Relaxed point defects in In4SbAs3 (P-43m)

Each is one defect in a periodic cell, named by the atoms that it adds and removes. Nearby atoms may have rearranged, and its site needn't be the most stable one. Unless it was free, the lattice is the bulk crystal's, which may come from another functional.

One In vacancy (As18In23Sb6), relaxed in r2SCAN+rVV10:
47
Lattice="6.1948 -6.1948 6.1948 12.3895 -12.3895 0 30.9738 -12.3895 0" pbc="T T T"
Sb 30.955 -18.639 0.043
As 34.058 -15.513 0.016
As 27.962 -15.395 0.019
Sb 24.78 -12.352 0.004
As 9.302 -9.27 0.005
As 21.672 -9.307 0.005
As 15.269 -9.519 0.059
Sb 12.875 -11.91 0.504
In 26.378 -16.959 1.535
In 16.861 -7.933 1.528
In 38.763 -23.109 1.646
In 35.576 -20.182 1.618
In 23.159 -13.996 1.563
In 29.539 -13.818 1.576
In 20.149 -10.85 1.563
In 10.817 -7.819 1.643
In 7.777 -4.613 1.568
In 32.603 -17.028 1.661
In 16.926 -14 1.652
As 15.257 -12.349 2.862
As 12.43 -9.518 2.859
As 27.823 -18.633 3.039
As 40.255 -24.772 3.09
As 18.602 -15.491 3.107
As 24.769 -15.493 3.073
As 30.959 -15.506 3.092
As 21.7 -12.38 3.104
As 18.554 -9.322 3.073
As 9.29 -6.183 3.1
As 37.204 -21.571 3.207
As 34.172 -18.569 3.207
In 26.294 -20.316 4.455
In 14.024 -13.989 4.532
In 16.854 -10.864 4.458
In 10.792 -10.74 4.534
In 35.602 -23.161 4.618
In 32.571 -20.191 4.592
In 29.32 -17.019 4.557
In 23.133 -16.941 4.615
In 20.242 -14.033 4.62
In 26.367 -14.001 4.583
In 17.164 -16.994 4.781
In 7.796 -7.616 4.785
Sb 43.342 -24.796 6.147
As 27.851 -21.7 6.133
Sb 24.741 -18.669 6.132
Sb 18.541 -12.386 6.123

Ge in place of one As atom (As35GeIn48Sb12, charge -1), loosely relaxed in r2SCAN+rVV10:
96
Lattice="6.1948 12.3895 6.1948 6.1948 6.1948 -12.3895 -6.1948 12.3895 -6.1948" pbc="T T T"
In 1.569 20.223 -16.948
As 0.002 15.494 -15.488
As 3.102 24.786 -15.466
In 1.6 17.001 -13.984
In 4.567 20.184 -13.992
As 3.099 9.312 -12.394
Sb 0.005 12.384 -12.389
Sb 6.167 12.385 -12.395
As -3.097 15.484 -12.388
As 3.095 15.484 -12.393
Sb -0.033 18.566 -12.384
As 3.094 21.702 -12.387
Sb 6.193 24.776 -12.388
In 4.628 10.755 -10.752
In 1.599 13.994 -10.79
In -1.597 16.981 -10.783
In 4.594 16.983 -10.793
In 1.592 20.177 -10.818
In 7.791 20.178 -10.791
In 4.592 23.174 -10.789
As 3.097 6.181 -9.269
As 0.014 9.29 -9.292
Ge 6.193 9.283 -9.291
As -3.095 12.389 -9.29
As 3.097 12.396 -9.313
As 0.003 15.482 -9.293
As 6.196 15.475 -9.295
As 3.094 18.586 -9.299
As 6.197 21.679 -9.293
As 3.099 24.783 -9.293
In 4.625 7.828 -7.829
In 1.625 10.792 -7.795
In 7.757 10.757 -7.838
In -1.59 13.991 -7.797
In 4.596 13.972 -7.791
In 1.597 16.986 -7.801
In 7.792 16.983 -7.796
In 4.597 20.182 -7.799
In 10.795 20.18 -7.773
In 1.597 23.177 -7.806
In 7.796 23.175 -7.799
In 4.601 26.38 -7.795
Sb 0.003 6.19 -6.19
As -3.097 9.291 -6.195
As 3.09 9.264 -6.185
Sb -6.161 12.379 -6.196
Sb 0.004 12.376 -6.204
Sb 6.223 12.39 -6.188
As -3.093 15.459 -6.207
As 3.095 15.483 -6.198
As 9.295 15.485 -6.191
Sb -0.007 18.57 -6.193
Sb 6.198 18.584 -6.187
As 3.099 21.681 -6.196
In 1.596 7.796 -4.587
In -1.592 10.788 -4.595
In 4.591 10.793 -4.619
In 1.591 13.986 -4.601
In 7.783 13.996 -4.594
In -1.627 16.982 -4.599
In 4.59 16.985 -4.598
In 10.791 17.002 -4.603
In 1.595 20.177 -4.605
In 7.819 20.183 -4.597
In 4.598 23.182 -4.593
As 0.004 3.096 -3.085
As -3.094 6.195 -3.096
As 3.096 6.189 -3.096
As 0.001 9.292 -3.096
As 6.192 9.287 -3.111
As -3.096 12.375 -3.121
As 3.095 12.384 -3.102
As -0.013 15.482 -3.1
As 6.182 15.486 -3.089
As 3.099 18.586 -3.094
As 0.009 21.679 -3.107
In 1.603 4.603 -1.582
In -1.592 7.8 -1.601
In 4.594 7.793 -1.602
In 1.596 10.791 -1.602
In 4.589 13.985 -1.6
In 1.593 16.983 -1.605
In 7.79 16.982 -1.603
In -1.596 20.193 -1.607
In 4.602 20.189 -1.597
In 1.596 23.179 -1.604
As 3.094 9.288 0
Sb -0.006 12.39 -0.006
Sb 6.199 12.385 0
As 3.096 15.486 0.003
In 1.596 7.773 1.59
In 4.594 10.788 1.598
In 7.794 13.992 1.601
In 4.601 16.986 1.603
In 1.597 20.183 1.599
As 3.103 12.389 3.103

Ge in place of one As atom (As35GeIn48Sb12, atomic moments summing to 0.6 μB), relaxed in r2SCAN+rVV10:
96
Lattice="6.1948 12.3895 6.1948 6.1948 6.1948 -12.3895 -6.1948 12.3895 -6.1948" pbc="T T T"
In 1.605 20.214 -16.935
As 0.019 15.499 -15.484
In 1.615 17.002 -13.984
As 3.117 9.314 -12.384
Sb 0.02 12.398 -12.39
Sb 6.193 12.394 -12.383
As -3.087 15.488 -12.385
As 3.111 15.498 -12.385
Sb -0.006 18.583 -12.385
As 3.118 21.696 -12.387
In 1.607 14.005 -10.787
In -1.594 16.985 -10.78
In 4.619 16.982 -10.787
In 1.617 20.181 -10.81
In 4.611 23.174 -10.789
In 4.637 10.763 -10.744
As 3.105 6.185 -9.274
As 0.023 9.298 -9.288
Ge 6.208 9.3 -9.28
As -3.073 12.402 -9.283
As 3.11 12.412 -9.305
As 0.012 15.498 -9.285
As 6.219 15.481 -9.287
As 3.12 18.589 -9.295
As 0.023 21.681 -9.299
As 6.214 21.685 -9.289
As 3.119 24.786 -9.294
In 4.636 7.812 -7.832
In 1.636 10.795 -7.799
In 7.802 10.752 -7.848
In -1.578 14 -7.782
In 4.622 13.975 -7.789
In 1.628 16.984 -7.796
In 7.815 16.983 -7.793
In 4.619 20.184 -7.792
In 10.816 20.188 -7.764
In 1.618 23.184 -7.804
In 7.81 23.174 -7.792
In 4.613 26.387 -7.795
Sb 0.017 6.191 -6.186
As -3.076 9.297 -6.191
As 3.114 9.279 -6.195
Sb -6.147 12.4 -6.177
Sb 0.02 12.387 -6.194
Sb 6.24 12.38 -6.202
As -3.078 15.487 -6.179
As 3.12 15.484 -6.191
As 9.316 15.493 -6.187
Sb 0.029 18.582 -6.189
Sb 6.22 18.586 -6.187
As 3.121 21.691 -6.194
In 1.615 7.796 -4.591
In -1.575 10.785 -4.59
In 4.62 10.788 -4.617
In 1.619 13.987 -4.595
In 7.806 13.994 -4.602
In -1.584 16.995 -4.588
In 4.613 16.986 -4.595
In 10.808 17.004 -4.597
In 1.626 20.189 -4.597
In 7.829 20.187 -4.595
In 4.616 23.189 -4.592
As 0.019 3.102 -3.084
As -3.081 6.201 -3.088
As 3.112 6.201 -3.085
As 0.021 9.292 -3.094
As -3.067 12.388 -3.099
As 3.121 12.381 -3.101
As 0.02 15.485 -3.092
As 6.2 15.48 -3.09
As -3.062 18.604 -3.073
As 3.119 18.588 -3.091
As 0.032 21.689 -3.097
In 1.615 4.601 -1.579
In -1.583 7.805 -1.593
In 4.623 7.797 -1.597
In 1.627 10.783 -1.601
In -1.58 13.986 -1.585
In 4.608 13.982 -1.595
In 1.619 16.985 -1.598
In 7.799 16.977 -1.605
In -1.566 20.2 -1.595
In 4.621 20.187 -1.595
In 1.622 23.186 -1.6
As 3.123 9.287 0.007
Sb 0.033 12.386 0.006
Sb 6.216 12.386 0.004
As 3.116 15.486 0.008
Sb 0.024 18.586 0.009
In 1.619 7.78 1.601
In 4.611 10.792 1.606
In 1.621 13.989 1.612
In 7.806 13.994 1.606
In 4.609 16.986 1.611
In 1.617 20.191 1.605
As 3.127 12.396 3.115

One As vacancy (As17In24Sb6, charge +1), relaxed in r2SCAN+rVV10:
47
Lattice="-6.1948 -6.1948 6.1948 -6.1948 6.1948 6.1948 -6.1948 0 -12.3895" pbc="T T T"
In -7.753 -1.55 -10.798
In -10.802 -1.749 -7.763
In -10.912 4.698 -7.652
In -8.195 1.296 -7.455
Sb -6.029 0.082 -6.293
As -9.211 -3.12 -6.156
Sb -12.335 -0.044 -6.163
As -9.4 3.148 -6.103
Sb -12.288 -5.931 -5.907
In -7.667 -1.533 -4.694
In -10.819 1.576 -4.468
In -10.728 -4.17 -4.182
As -6.226 3.08 -3.152
As -9.223 -0.055 -3.136
As -3.092 0.006 -3.097
As -12.427 3.108 -3.063
As -15.581 0.061 -2.989
In -10.715 -2.034 -2.056
In -4.585 -1.659 -1.669
In -10.696 4.596 -1.718
In -7.782 1.568 -1.607
In -13.914 1.538 -1.52
Sb -12.195 -0.268 -0.292
As -9.22 -3.084 -0.067
Sb -6.136 -0.008 -0.028
As -9.278 3.097 -0.045
In -13.902 -1.531 1.507
In -10.778 1.487 1.451
In -10.698 -4.503 1.593
In -7.783 -1.563 1.555
In -7.805 4.614 1.577
In -4.685 1.651 1.672
As -15.404 0.036 3.028
As -12.352 3.028 2.987
As -6.276 -3.111 3.11
As -3.206 -0.059 3.09
As -9.295 -0.015 3.075
As -6.249 3.162 3.185
In -10.833 -1.624 4.52
In -13.908 1.56 4.598
In -7.817 1.562 4.624
In -7.767 -4.667 4.654
As -9.378 -3.157 6.163
Sb -12.318 -0.018 6.207
As -9.267 3.123 6.21
In -8.215 -1.285 7.518
In -10.815 1.67 7.815

One As vacancy (As17In24Sb6, charge -1), relaxed in r2SCAN+rVV10:
47
Lattice="-6.1948 -6.1948 6.1948 -6.1948 6.1948 6.1948 -6.1948 0 -12.3895" pbc="T T T"
In -7.813 -1.514 -10.73
In -7.931 2.036 -8.182
In -10.824 -1.602 -7.68
Sb -6.244 0.296 -6.52
As -9.185 -3.102 -6.214
As -9.395 3.089 -6.184
Sb -12.341 -5.902 -5.883
Sb -12.553 -0.28 -5.909
In -7.69 -1.43 -4.805
In -10.855 1.526 -4.605
In -10.656 -4.155 -4.215
In -14.117 -2.025 -4.134
As -9.229 -0.009 -3.175
As -3.097 -0.001 -3.103
As -12.389 3.108 -3.102
As -15.543 -0.005 -3.031
In -10.654 -2.022 -2.065
In -4.599 -1.657 -1.66
In -10.771 4.679 -1.666
In -13.924 1.529 -1.598
In -7.803 1.62 -1.647
In -17.084 -1.429 -1.4
Sb -12.221 -0.278 -0.295
As -9.223 -3.118 -0.051
Sb -6.227 -0.028 -0.05
As -9.311 3.124 -0.041
In -10.767 -4.609 1.513
In -13.953 -1.601 1.478
In -10.796 1.48 1.452
In -7.789 -1.62 1.597
In -4.681 1.573 1.611
In -7.786 4.539 1.651
As -12.374 3.091 2.931
As -12.371 -3.105 3.038
As -15.394 0.014 3.021
As -6.209 -3.105 3.144
As -9.291 -0.008 3.089
As -3.194 0.018 3.162
As -6.206 3.089 3.254
In -10.79 -1.62 4.583
In -13.901 1.568 4.568
In -7.816 -4.606 4.669
In -7.786 1.478 4.732
As -9.356 -3.116 6.232
Sb -12.355 -0.031 6.23
As -9.271 3.124 6.225
In -10.779 1.618 7.83

One As vacancy (As17In24Sb6, charge -3), relaxed in r2SCAN+rVV10:
47
Lattice="-6.1948 -6.1948 6.1948 -6.1948 6.1948 6.1948 -6.1948 0 -12.3895" pbc="T T T"
In -7.773 -1.487 -10.755
As -9.167 0.176 -9.197
In -7.552 2.255 -7.991
In -10.702 -1.501 -7.785
As -9.234 -3.114 -6.265
Sb -6.299 0.164 -6.34
Sb -12.285 -6.03 -6.061
Sb -12.488 -0.178 -6.069
As -9.348 3.092 -6.137
In -7.819 -1.508 -4.68
In -10.818 1.511 -4.582
In -11.031 -3.94 -4.403
In -13.739 -2.234 -4.392
As -15.347 -0.154 -3.187
As -3.095 -0.057 -3.103
As -12.387 3.101 -3.107
As -6.272 3.086 -3.143
As -9.426 -0.163 -3.025
In -11.042 -2.237 -1.809
In -7.882 1.539 -1.663
In -7.829 -4.614 -1.604
In -4.617 -1.651 -1.602
In -13.952 1.514 -1.629
In -10.812 4.703 -1.642
In -16.958 -1.5 -1.53
Sb -12.282 -0.169 -0.14
Sb -6.215 0.001 -0.006
As -9.325 3.12 -0.049
As -9.269 -3.117 0.056
In -10.825 1.557 1.522
In -10.804 -4.646 1.58
In -7.761 -1.63 1.638
In -14.072 -1.492 1.58
In -4.56 1.582 1.597
In -7.769 4.542 1.59
As -15.613 0.172 2.996
As -12.42 3.096 3.031
As -6.118 -3.108 3.129
As -9.291 0.019 3.094
As -6.163 3.096 3.155
In -10.821 -1.636 4.545
In -7.778 -4.645 4.605
In -7.755 1.556 4.67
As -9.314 -3.118 6.128
Sb -12.365 -0.001 6.186
As -9.257 3.124 6.234
In -10.703 1.541 7.844

One As vacancy (As17In24Sb6, charge -2, atomic moments summing to 0.5 μB), relaxed in r2SCAN+rVV10:
47
Lattice="-6.1948 -6.1948 6.1948 -6.1948 6.1948 6.1948 -6.1948 0 -12.3895" pbc="T T T"
In -7.797 -1.508 -10.745
As -9.278 0.092 -9.212
In -7.747 2.128 -8.11
In -10.764 -1.558 -7.734
Sb -6.262 0.23 -6.429
As -9.214 -3.108 -6.234
As -9.367 3.088 -6.167
Sb -12.321 -5.968 -5.973
Sb -12.514 -0.228 -5.992
In -7.754 -1.466 -4.743
In -10.832 1.526 -4.595
In -10.834 -4.067 -4.286
In -13.942 -2.1 -4.252
As -15.451 -0.072 -3.108
As -9.324 -0.08 -3.1
As -3.095 -0.027 -3.103
As -12.388 3.104 -3.105
As -6.226 3.086 -3.143
In -10.838 -2.104 -1.951
In -10.788 4.684 -1.652
In -7.771 -4.618 -1.615
In -4.606 -1.655 -1.633
In -13.942 1.53 -1.612
In -7.839 1.578 -1.647
In -17.021 -1.463 -1.465
Sb -12.261 -0.222 -0.214
As -9.25 -3.117 0.002
Sb -6.217 -0.016 -0.024
As -9.318 3.117 -0.041
In -14.013 -1.555 1.531
In -10.814 1.516 1.49
In -10.785 -4.622 1.552
In -7.779 -1.625 1.616
In -4.616 1.578 1.605
In -7.778 4.54 1.622
As -15.501 0.087 3.009
As -12.4 3.095 2.981
As -6.162 -3.107 3.132
As -9.291 0.004 3.092
As -6.182 3.093 3.203
In -7.795 -4.621 4.634
In -10.803 -1.628 4.567
In -7.766 1.514 4.696
As -9.331 -3.116 6.18
Sb -12.364 -0.018 6.206
As -9.263 3.118 6.224
In -10.745 1.58 7.83

One As vacancy (As17In24Sb6, atomic moments summing to 0.6 μB), relaxed in r2SCAN+rVV10:
47
Lattice="-6.1948 -6.1948 6.1948 -6.1948 6.1948 6.1948 -6.1948 0 -12.3895" pbc="T T T"
In -7.81 -1.531 -10.732
In -7.894 1.994 -8.148
In -10.824 -1.599 -7.688
Sb -6.223 0.273 -6.495
As -9.197 -3.089 -6.207
As -9.368 3.095 -6.188
Sb -12.35 -5.926 -5.902
Sb -12.537 -0.251 -5.933
In -7.691 -1.441 -4.791
In -10.843 1.53 -4.601
In -10.67 -4.211 -4.25
In -14.099 -1.974 -4.174
As -9.224 -0.017 -3.17
As -3.091 0.003 -3.098
As -12.382 3.108 -3.098
As -15.545 -0.007 -3.021
In -10.684 -1.999 -2.036
In -4.595 -1.647 -1.658
In -10.763 4.662 -1.653
In -13.918 1.533 -1.59
In -7.796 1.627 -1.636
In -17.075 -1.448 -1.403
Sb -12.223 -0.256 -0.268
As -9.225 -3.116 -0.048
Sb -6.215 -0.026 -0.044
As -9.295 3.123 -0.03
In -10.756 -4.609 1.526
In -13.947 -1.596 1.489
In -10.778 1.491 1.466
In -7.784 -1.606 1.606
In -4.68 1.594 1.622
In -7.779 4.548 1.656
As -12.366 3.094 2.934
As -12.365 -3.104 3.043
As -6.209 -3.103 3.145
As -15.389 0.016 3.051
As -9.287 -0.005 3.095
As -3.181 0.023 3.146
As -6.205 3.092 3.255
In -10.794 -1.607 4.58
In -13.89 1.596 4.571
In -7.815 -4.606 4.666
In -7.795 1.493 4.728
As -9.352 -3.114 6.234
Sb -12.356 -0.025 6.234
As -9.277 3.126 6.224
In -10.778 1.625 7.828

One As vacancy (As17In24Sb6, charge +2, atomic moments summing to 0.4 μB), relaxed in r2SCAN+rVV10:
47
Lattice="-6.1948 -6.1948 6.1948 -6.1948 6.1948 6.1948 -6.1948 0 -12.3895" pbc="T T T"
In -7.849 -1.62 -10.717
In -8.039 1.715 -7.907
Sb -6.212 0.183 -6.404
As -9.175 -3.029 -6.272
As -9.397 3.152 -6.186
Sb -12.503 -0.191 -6
In -10.361 -4.901 -4.936
In -7.659 -1.526 -4.693
In -10.851 1.557 -4.638
In -14.192 -1.795 -4.381
As -9.177 0.07 -3.212
As -3.091 0.004 -3.116
As -12.347 3.121 -3.127
In -7.677 -4.543 -1.665
In -13.932 1.609 -1.69
In -4.566 -1.573 -1.593
In -7.754 1.671 -1.626
In -10.783 4.623 -1.616
In -10.334 -1.276 -1.327
Sb -12.415 -0.044 -0.051
As -9.186 -3.155 0.019
Sb -6.255 -0.025 -0.037
As -9.296 3.114 -0.027
Sb -0.143 0.091 0.093
In -10.781 -4.626 1.56
In -13.926 -1.707 1.588
In -10.754 1.568 1.557
In -4.706 1.584 1.57
In -7.799 4.555 1.633
In -7.741 -1.617 1.654
As -12.308 3.145 3.02
As -12.298 -3.106 3.085
As -6.165 -3.125 3.119
As -15.354 -0.047 3.112
As -9.27 -0.006 3.092
As -3.222 -0.013 3.077
As -6.229 3.054 3.171
In -7.852 -4.536 4.567
In -10.788 -1.54 4.599
In -4.673 -1.586 4.651
In -7.8 1.516 4.692
In -4.742 4.669 4.658
As -9.382 -3.129 6.193
Sb -12.42 -0.011 6.207
As -9.289 3.099 6.209
In -10.792 1.589 7.764
As -9.374 0.012 9.368

One As vacancy (As17In24Sb6, charge +1), relaxed in HSE06:
47
Lattice="-6.1948 -6.1948 6.1948 -6.1948 6.1948 6.1948 -6.1948 0 -12.3895" pbc="T T T"
In -7.749 -1.552 -10.796
In -10.805 -1.737 -7.757
In -10.915 4.699 -7.653
In -8.204 1.281 -7.441
Sb -6.043 0.07 -6.284
As -9.212 -3.116 -6.164
Sb -12.346 -0.034 -6.17
As -9.399 3.149 -6.107
Sb -12.29 -5.935 -5.913
In -7.671 -1.545 -4.686
In -10.821 1.574 -4.48
In -10.71 -4.182 -4.192
As -6.214 3.08 -3.15
As -9.224 -0.049 -3.143
As -3.088 0.007 -3.096
As -12.416 3.108 -3.068
As -15.583 0.063 -2.989
In -10.7 -2.021 -2.038
In -4.583 -1.65 -1.659
In -10.7 4.598 -1.707
In -7.779 1.57 -1.612
In -13.911 1.543 -1.528
Sb -12.205 -0.259 -0.283
As -9.217 -3.094 -0.062
Sb -6.145 -0.008 -0.026
As -9.276 3.093 -0.045
In -13.899 -1.539 1.512
In -10.778 1.487 1.452
In -10.702 -4.515 1.589
In -7.785 -1.568 1.558
In -7.805 4.611 1.578
In -4.687 1.643 1.665
As -15.403 0.027 3.035
As -12.341 3.033 2.994
As -6.263 -3.108 3.111
As -3.204 -0.058 3.088
As -9.295 -0.015 3.075
As -6.245 3.158 3.18
In -10.832 -1.619 4.526
In -13.906 1.562 4.591
In -7.82 1.57 4.619
In -7.762 -4.661 4.651
As -9.379 -3.158 6.163
Sb -12.326 -0.016 6.206
As -9.27 3.122 6.214
In -8.235 -1.265 7.498
In -10.819 1.664 7.81

One As vacancy (As17In24Sb6, atomic moments summing to 0.6 μB), relaxed in HSE06:
47
Lattice="-6.1948 -6.1948 6.1948 -6.1948 6.1948 6.1948 -6.1948 0 -12.3895" pbc="T T T"
In -7.806 -1.533 -10.737
In -7.902 1.963 -8.124
In -10.829 -1.597 -7.689
Sb -6.215 0.265 -6.484
As -9.198 -3.079 -6.204
As -9.367 3.107 -6.19
Sb -12.358 -5.935 -5.913
Sb -12.528 -0.235 -5.947
In -7.679 -1.445 -4.788
In -10.846 1.535 -4.606
In -10.667 -4.234 -4.269
In -14.103 -1.947 -4.202
As -9.223 -0.014 -3.186
As -3.091 0.004 -3.098
As -12.383 3.108 -3.099
As -15.544 -0.006 -3.009
In -10.675 -1.966 -2.006
In -10.766 4.66 -1.651
In -4.594 -1.641 -1.649
In -13.918 1.538 -1.587
In -7.791 1.618 -1.637
In -17.085 -1.45 -1.407
Sb -12.233 -0.237 -0.255
As -9.22 -3.124 -0.048
Sb -6.217 -0.025 -0.041
As -9.293 3.118 -0.037
In -10.757 -4.608 1.526
In -13.941 -1.592 1.49
In -10.775 1.493 1.467
In -7.781 -1.607 1.604
In -4.687 1.589 1.622
In -7.782 4.553 1.647
As -12.359 3.094 2.944
As -12.365 -3.104 3.042
As -6.208 -3.104 3.147
As -15.39 0.014 3.057
As -9.288 -0.012 3.096
As -3.181 0.019 3.138
As -6.213 3.093 3.246
In -10.797 -1.608 4.585
In -13.884 1.589 4.571
In -7.814 -4.606 4.666
In -7.799 1.496 4.726
As -9.354 -3.123 6.236
Sb -12.355 -0.025 6.234
As -9.281 3.122 6.229
In -10.782 1.618 7.828

One As vacancy (As17In24Sb6, charge -1), relaxed in HSE06:
47
Lattice="-6.1948 -6.1948 6.1948 -6.1948 6.1948 6.1948 -6.1948 0 -12.3895" pbc="T T T"
In -7.809 -1.514 -10.732
In -7.939 2.024 -8.175
In -10.829 -1.603 -7.677
Sb -6.24 0.29 -6.518
As -9.183 -3.096 -6.213
As -9.396 3.094 -6.186
Sb -12.343 -5.908 -5.888
Sb -12.55 -0.27 -5.915
In -7.682 -1.432 -4.804
In -10.855 1.529 -4.607
In -10.646 -4.167 -4.221
In -14.127 -2.011 -4.146
As -9.227 -0.008 -3.183
As -3.096 0.002 -3.102
As -12.389 3.107 -3.102
As -15.546 -0.003 -3.025
In -10.647 -2.011 -2.054
In -4.596 -1.652 -1.654
In -7.797 1.615 -1.651
In -10.772 4.679 -1.666
In -13.924 1.532 -1.597
In -17.09 -1.432 -1.402
Sb -12.226 -0.267 -0.291
As -9.219 -3.121 -0.05
Sb -6.227 -0.029 -0.046
As -9.307 3.119 -0.046
In -10.767 -4.609 1.509
In -13.948 -1.602 1.473
In -10.794 1.48 1.452
In -7.788 -1.621 1.6
In -4.683 1.573 1.615
In -7.789 4.544 1.645
As -12.368 3.091 2.937
As -12.37 -3.105 3.034
As -15.391 0.009 3.024
As -6.212 -3.105 3.148
As -9.292 -0.012 3.091
As -3.196 0.013 3.159
As -6.213 3.091 3.247
In -10.794 -1.622 4.584
In -13.899 1.568 4.566
In -7.815 -4.606 4.675
In -7.788 1.48 4.733
As -9.362 -3.118 6.232
Sb -12.355 -0.029 6.229
As -9.274 3.121 6.23
In -10.785 1.615 7.834

One As vacancy (As17In24Sb6, charge +3), relaxed in HSE06:
47
Lattice="-6.1948 -6.1948 6.1948 -6.1948 6.1948 6.1948 -6.1948 0 -12.3895" pbc="T T T"
In -8.238 1.256 -7.457
As -9.187 -3.04 -6.251
Sb -6.106 0.053 -6.26
Sb -12.366 -0.036 -6.166
As -9.392 3.153 -6.154
In -10.34 -4.939 -4.945
In -7.655 -1.592 -4.621
In -10.841 1.606 -4.549
As -9.178 0.053 -3.19
As -3.097 -0.003 -3.101
As -12.387 3.125 -3.104
In -13.933 1.605 -1.659
In -7.689 -4.573 -1.63
In -4.563 -1.592 -1.589
In -7.744 1.63 -1.587
In -10.759 4.567 -1.634
In -10.332 -1.269 -1.3
As -9.19 -3.15 0.03
Sb -12.409 -0.034 -0.039
Sb -6.192 -0.017 -0.012
As -9.293 3.088 -0.023
Sb -0.085 0.051 0.053
In -10.759 -4.578 1.623
In -13.912 -1.684 1.597
In -7.763 -1.568 1.63
In -1.627 -1.627 1.624
In -10.77 1.576 1.571
In -4.698 1.622 1.618
In -7.826 4.602 1.582
As -12.349 -3.12 3.094
As -6.233 -3.121 3.091
As -15.363 -0.058 3.124
As -3.216 -0.056 3.059
As -9.293 -0.005 3.094
As -12.318 3.102 3.074
As -6.264 3.1 3.11
In -7.821 -4.578 4.564
In -4.669 -1.683 4.585
In -10.823 -1.566 4.558
In -7.811 1.575 4.615
In -4.732 4.602 4.608
As -9.392 -3.15 6.154
Sb -12.394 -0.016 6.199
As -9.289 3.088 6.207
In -8.249 -1.269 7.485
In -10.838 1.631 7.769
As -9.406 0.054 9.373

One As vacancy (As17In24Sb6, charge -3), relaxed in HSE06:
47
Lattice="-6.1948 -6.1948 6.1948 -6.1948 6.1948 6.1948 -6.1948 0 -12.3895" pbc="T T T"
In -7.774 -1.493 -10.756
As -9.17 0.17 -9.205
In -7.558 2.25 -7.979
In -10.704 -1.5 -7.79
As -9.231 -3.1 -6.268
Sb -6.291 0.161 -6.337
Sb -12.293 -6.036 -6.061
Sb -12.478 -0.171 -6.074
As -9.352 3.103 -6.134
In -7.813 -1.507 -4.679
In -10.816 1.515 -4.582
In -11.023 -3.945 -4.415
In -13.745 -2.221 -4.407
As -15.351 -0.147 -3.179
As -3.095 -0.054 -3.103
As -12.386 3.1 -3.106
As -6.267 3.086 -3.143
As -9.422 -0.156 -3.032
In -11.036 -2.222 -1.795
In -7.877 1.539 -1.665
In -7.825 -4.62 -1.604
In -4.614 -1.65 -1.6
In -13.955 1.519 -1.627
In -10.811 4.699 -1.639
In -16.965 -1.5 -1.531
Sb -12.294 -0.16 -0.134
Sb -6.218 -0.002 -0.009
As -9.324 3.112 -0.048
As -9.262 -3.124 0.057
In -10.827 1.554 1.523
In -10.803 -4.645 1.579
In -7.762 -1.629 1.636
In -14.069 -1.493 1.584
In -4.563 1.577 1.594
In -7.772 4.544 1.589
As -15.609 0.165 3.002
As -12.418 3.095 3.037
As -6.123 -3.107 3.129
As -9.291 0.016 3.093
As -6.165 3.094 3.149
In -10.82 -1.635 4.547
In -7.777 -4.644 4.606
In -7.753 1.553 4.668
As -9.32 -3.125 6.125
Sb -12.362 -0.004 6.19
As -9.258 3.115 6.232
In -10.707 1.54 7.847

One As vacancy (As17In24Sb6, charge -2, atomic moments summing to 0.6 μB), relaxed in HSE06:
47
Lattice="-6.1948 -6.1948 6.1948 -6.1948 6.1948 6.1948 -6.1948 0 -12.3895" pbc="T T T"
In -7.795 -1.511 -10.745
As -9.286 0.084 -9.22
In -7.761 2.115 -8.105
In -10.768 -1.559 -7.733
Sb -6.255 0.23 -6.429
As -9.211 -3.098 -6.233
As -9.368 3.096 -6.168
Sb -12.328 -5.97 -5.974
Sb -12.506 -0.222 -5.994
In -7.743 -1.465 -4.745
In -10.831 1.529 -4.597
In -10.82 -4.081 -4.292
In -13.957 -2.084 -4.261
As -15.459 -0.067 -3.098
As -9.316 -0.075 -3.111
As -3.095 -0.025 -3.102
As -12.386 3.103 -3.104
As -6.222 3.085 -3.148
In -10.826 -2.087 -1.942
In -7.833 1.577 -1.65
In -10.789 4.682 -1.651
In -7.764 -4.62 -1.615
In -4.605 -1.651 -1.628
In -13.943 1.535 -1.61
In -17.032 -1.465 -1.464
Sb -12.268 -0.214 -0.213
As -9.244 -3.121 0.002
Sb -6.219 -0.018 -0.024
As -9.316 3.112 -0.043
In -10.784 -4.622 1.547
In -14.006 -1.556 1.529
In -10.816 1.514 1.49
In -7.777 -1.626 1.617
In -4.623 1.577 1.604
In -7.781 4.543 1.618
As -15.492 0.079 3.015
As -12.395 3.095 2.986
As -6.166 -3.107 3.136
As -9.292 0 3.092
As -6.188 3.093 3.198
In -7.795 -4.621 4.637
In -10.806 -1.629 4.567
In -7.766 1.512 4.699
As -9.337 -3.121 6.179
Sb -12.362 -0.018 6.208
As -9.266 3.114 6.226
In -10.75 1.579 7.834

One As vacancy (As17In24Sb6, charge +2, atomic moments summing to 0.4 μB), relaxed in HSE06:
47
Lattice="-6.1948 -6.1948 6.1948 -6.1948 6.1948 6.1948 -6.1948 0 -12.3895" pbc="T T T"
In -7.844 -1.619 -10.728
In -8.057 1.671 -7.863
Sb -6.2 0.168 -6.385
As -9.175 -3.031 -6.271
As -9.395 3.155 -6.176
Sb -12.489 -0.17 -6.02
In -10.352 -4.92 -4.955
In -7.657 -1.529 -4.69
In -10.852 1.562 -4.628
As -9.176 0.07 -3.211
As -3.093 0.005 -3.115
As -12.356 3.121 -3.123
In -7.674 -4.552 -1.66
In -13.928 1.605 -1.68
In -4.566 -1.577 -1.594
In -7.75 1.666 -1.619
In -10.784 4.619 -1.619
In -10.324 -1.263 -1.315
As -9.183 -3.154 0.017
Sb -12.405 -0.032 -0.042
Sb -6.242 -0.022 -0.032
As -9.294 3.114 -0.03
Sb -0.13 0.077 0.08
In -10.78 -4.617 1.565
In -13.922 -1.695 1.582
In -7.744 -1.608 1.649
In -10.751 1.574 1.561
In -4.706 1.587 1.582
In -7.8 4.563 1.624
As -12.312 3.14 3.024
As -12.311 -3.105 3.083
As -6.178 -3.122 3.117
As -15.356 -0.047 3.11
As -9.272 -0.006 3.095
As -3.22 -0.024 3.072
As -6.24 3.062 3.165
In -7.847 -4.546 4.569
In -4.674 -1.597 4.646
In -10.791 -1.546 4.596
In -7.803 1.522 4.688
In -4.737 4.656 4.654
As -9.388 -3.14 6.186
Sb -12.411 -0.01 6.207
As -9.292 3.097 6.211
In -10.798 1.593 7.771
In -8.027 -1.739 7.951
As -9.379 0.021 9.376
